Relaxed structures: TlAlPo2

Films of TlAlPo2 were cut with (100) or (101) faces. Each has the bulk's composition, and bare surfaces. Indices refer to the conventional cell of the ordered crystal (I4/mcm). The in-plane lattice was held at the bulk's, and all atoms relaxed.

The (100) surface of TlAlPo2 (I4/mcm), 8.6 Å film, relaxed in HSE06 (VASP):
16
Lattice="8.7841 0 0 0 6.9978 0 0 0 20.3125" pbc="T T F"
Po 7.282 0 6.443
Po 1.502 3.499 6.443
Al 0 1.749 7.87
Al 0 5.248 7.87
Tl 4.392 1.749 8.181
Tl 4.392 5.248 8.181
Po 1.478 0 9.432
Po 7.306 3.499 9.432
Po 5.87 0 10.88
Po 2.914 3.499 10.88
Tl 0 1.749 12.131
Tl 0 5.248 12.131
Al 4.392 1.749 12.443
Al 4.392 5.248 12.443
Po 2.89 0 13.87
Po 5.894 3.499 13.87

The (100) surface of TlAlPo2 (I4/mcm), 8.6 Å film, relaxed in PBEsol (VASP):
16
Lattice="8.557 0 0 0 6.9024 0 0 0 20.3125" pbc="T T F"
Po 7.049 0 6.503
Po 1.508 3.451 6.503
Al 0 1.726 7.964
Al 0 5.177 7.964
Tl 4.278 1.726 8.161
Tl 4.278 5.177 8.161
Po 1.506 0 9.534
Po 7.051 3.451 9.534
Po 5.785 0 10.779
Po 2.772 3.451 10.779
Tl 0 1.726 12.152
Tl 0 5.177 12.152
Al 4.278 1.726 12.349
Al 4.278 5.177 12.349
Po 2.771 0 13.809
Po 5.786 3.451 13.809

The (100) surface of TlAlPo2 (I4/mcm), 8.6 Å film, relaxed in r2SCAN (VASP):
16
Lattice="8.8141 0 0 0 6.9997 0 0 0 20.3125" pbc="T T F"
Po 7.294 0 6.421
Po 1.52 3.5 6.421
Al 0 1.75 7.84
Al 0 5.25 7.84
Tl 4.407 1.75 8.19
Tl 4.407 5.25 8.19
Po 1.479 0 9.411
Po 7.335 3.5 9.411
Po 5.886 0 10.902
Po 2.928 3.5 10.902
Tl 0 1.75 12.122
Tl 0 5.25 12.122
Al 4.407 1.75 12.473
Al 4.407 5.25 12.473
Po 2.887 0 13.892
Po 5.927 3.5 13.892

The (101) surface of TlAlPo2 (I4/mcm), 10.7 Å film, relaxed in HSE06 (VASP):
16
Lattice="7.1289 0.0167 0 -1.7334 6.915 0 0 0 21.8442" pbc="T T F"
Po 2.83 1.836 6.121
Tl 6.904 0.75 6.67
Al 1.699 3.782 7.349
Po -0.902 4.359 7.286
Po 2.81 5.324 9.2
Tl 4.384 2.012 9.284
Al 0.093 5.519 9.58
Po 0.931 1.157 9.976
Po -0.787 4.297 11.868
Al -1.683 6.85 12.264
Po 4.462 0.146 12.644
Tl 2.889 3.459 12.56
Al 5.574 1.688 14.496
Po 1.045 1.095 14.558
Tl 0.369 4.721 15.174
Po 4.443 3.635 15.723

The (101) surface of TlAlPo2 (I4/mcm), 10.7 Å film, relaxed in r2SCAN (VASP):
16
Lattice="7.1478 0.021 0 -1.7338 6.9343 0 0 0 21.8442" pbc="T T F"
Po 2.808 1.867 6.119
Tl 6.884 0.814 6.73
Al 1.695 3.863 7.293
Po -0.913 4.412 7.252
Po 2.81 5.366 9.177
Tl 4.363 2.046 9.265
Al 0.088 5.552 9.564
Po 0.931 1.168 10.001
Po -0.784 4.302 11.844
Al -1.674 6.852 12.28
Tl 2.932 3.445 12.579
Po 4.485 0.125 12.667
Po 1.06 1.058 14.592
Al 5.6 1.628 14.552
Tl 0.411 4.677 15.114
Po 4.487 3.624 15.725
